CuMgAlSe3 (Cm)

CuMgAlSe3 was derived from CuCdAlS3 (Cm; itself a constructed crystal) by replacing S by Se, then replacing Cd by Mg.

How was it computed?
Structure relaxed by HSE06 in the program VASP. Also run on that structure: RPA@r2SCAN (VASP). Relaxed separately: r2SCAN (VASP).

Computing times, on virtual CPUs of a shared Intel Xeon server
Method | k-points | One run
HSE06 (VASP) | 4×3×4 | 3.7 min on 6 CPUs
r2SCAN (VASP) | 6×5×6 | 6.4 min on 1 CPU
B3LYP (VASP) | 3×3×3 | 1.9 min on 2 CPUs
RPA@r2SCAN (VASP) | n/a | 96 min on 16 CPUs
One run is the wall time to compute the 6-atom cell from scratch, at fixed geometry with those k-points, plus any analysis of its bands, orbitals and charges, which differs between methods. Semilocal runs correct the energies, forces and stresses of HSE06 (VASP) for a coarse k-mesh, and a single run's time leaves them out. The RPA's time for a cell covers about twenty starts of its program, on the primitive cell and several k-meshes, which count as one run.

The RPA's numerical error is about 5 meV per atom in a crystal with a clear gap and 15 in one without, or at times three times that, so it doesn't resolve smaller differences. The HSE06 k-mesh is coarse, which can put its gap about 0.05 eV off.

Where are the atoms?
Monoclinic, Cm (No. 8), with a = 13.385 Å, b = 4.018 Å, c = 5.756 Å, β = 115.4°
Al 2a (0.6581, 0, 0.630)
Se 2a (0.1558, 0, 0.876), 2a (0.5013, 0, 0.234), 2a (0.8268, 0, 0.587)
Cu 2a (0.9978, 0, 0.996)
Mg 2a (0.3299, 0, 0.318)

Mg has 4 Se at 2.54 to 2.61 Å; Al has 4 Se at 2.35 to 2.46 Å; Cu has 4 Se at 2.42 to 2.49 Å.

What is known of its stability?
At 0 K, SG4 in the program VASP finds no imaginary vibration at the zone centre.

What does the calculation predict?
Method | Band gap (eV) | Formation energy (eV/atom) | Volume per atom (Å³) | Harmonic-mean electron mass (m_e)
HSE06 | 1.90 | −0.995 | 23.30 | n/a
r2SCAN | 1.18 | −0.971 | 23.10 | 0.181
RPA@r2SCAN | n/a | −1.043 | n/a | n/a

In HSE06 the gap is nearly direct; the valence edge is mainly Cu d and Se p; the conduction edge is mainly Se s and Al s. LDA in the program GPAW disagrees on the band gap, giving 0.59 eV. PBEsol in the program Quantum ESPRESSO disagrees on the band gap, giving 0.69 eV.